Relaxed structures: F-43m CdS(110) on Pnma ScAlO3(100)

3 cells of CdS(110) on 2 of ScAlO3(100), with [1-1-2] along [010]; the film is strained by +0.1% and −3.0% in the plane and +1.6% along its normal. The learned potential PET-MAD placed the film on the substrate, for up to three pairs of terminations. DFT then relaxed up to 6 Å on each side of the interface, with the rest of the substrate held and the rest of the film rigid, and the same atoms of each slab alone.

The strained slab of F-43m CdS(110) alone (33 Cd and 33 S atoms), relaxed in r2SCAN+rVV10:
66
Lattice="0 7.1831 0 -9.8511 0 0 0 0 34.56" pbc="T T F"
S -5.876 1.003 6.612
S -2.592 3.397 6.612
S -9.16 5.792 6.612
Cd -3.526 1.239 7.278
Cd -0.243 3.633 7.278
Cd -6.81 6.028 7.278
Cd -6.604 2.066 8.757
Cd -3.321 4.46 8.757
Cd -0.037 6.854 8.757
S -9.121 2.08 8.937
S -5.837 4.474 8.937
S -2.553 6.869 8.937
S -5.846 0.915 10.934
S -2.563 3.31 10.934
S -9.13 5.704 10.934
Cd -3.322 0.902 11.022
Cd -0.038 3.296 11.022
Cd -6.605 5.691 11.022
S -9.112 2.071 13.069
Cd -6.588 2.054 13.069
Cd -3.304 4.449 13.069
S -5.828 4.465 13.069
Cd -0.021 6.843 13.069
S -2.544 6.86 13.069
S -5.828 0.874 15.173
Cd -3.304 0.857 15.174
S -2.544 3.268 15.173
Cd -0.021 3.251 15.174
Cd -6.588 5.646 15.174
S -9.112 5.662 15.173
S -9.112 2.071 17.278
Cd -6.588 2.054 17.279
Cd -3.304 4.449 17.279
S -5.828 4.465 17.278
Cd -0.021 6.843 17.279
S -2.544 6.86 17.278
S -5.828 0.874 19.383
Cd -3.304 0.857 19.384
S -2.544 3.268 19.383
Cd -0.021 3.251 19.384
Cd -6.588 5.646 19.384
S -9.112 5.662 19.383
S -9.112 2.071 21.488
Cd -6.588 2.054 21.489
Cd -3.304 4.449 21.489
S -5.828 4.465 21.488
Cd -0.021 6.843 21.489
S -2.544 6.86 21.488
Cd -3.327 0.902 23.533
Cd -0.043 3.296 23.533
Cd -6.61 5.69 23.533
S -5.851 0.915 23.627
S -2.567 3.31 23.627
S -9.134 5.704 23.627
S -9.12 2.082 25.619
S -5.837 4.476 25.619
S -2.553 6.871 25.619
Cd -6.604 2.07 25.804
Cd -3.32 4.465 25.804
Cd -0.037 6.859 25.804
Cd -3.53 1.237 27.279
Cd -0.246 3.631 27.279
Cd -6.814 6.026 27.279
S -5.879 1.001 27.948
S -2.596 3.395 27.948
S -9.163 5.79 27.948
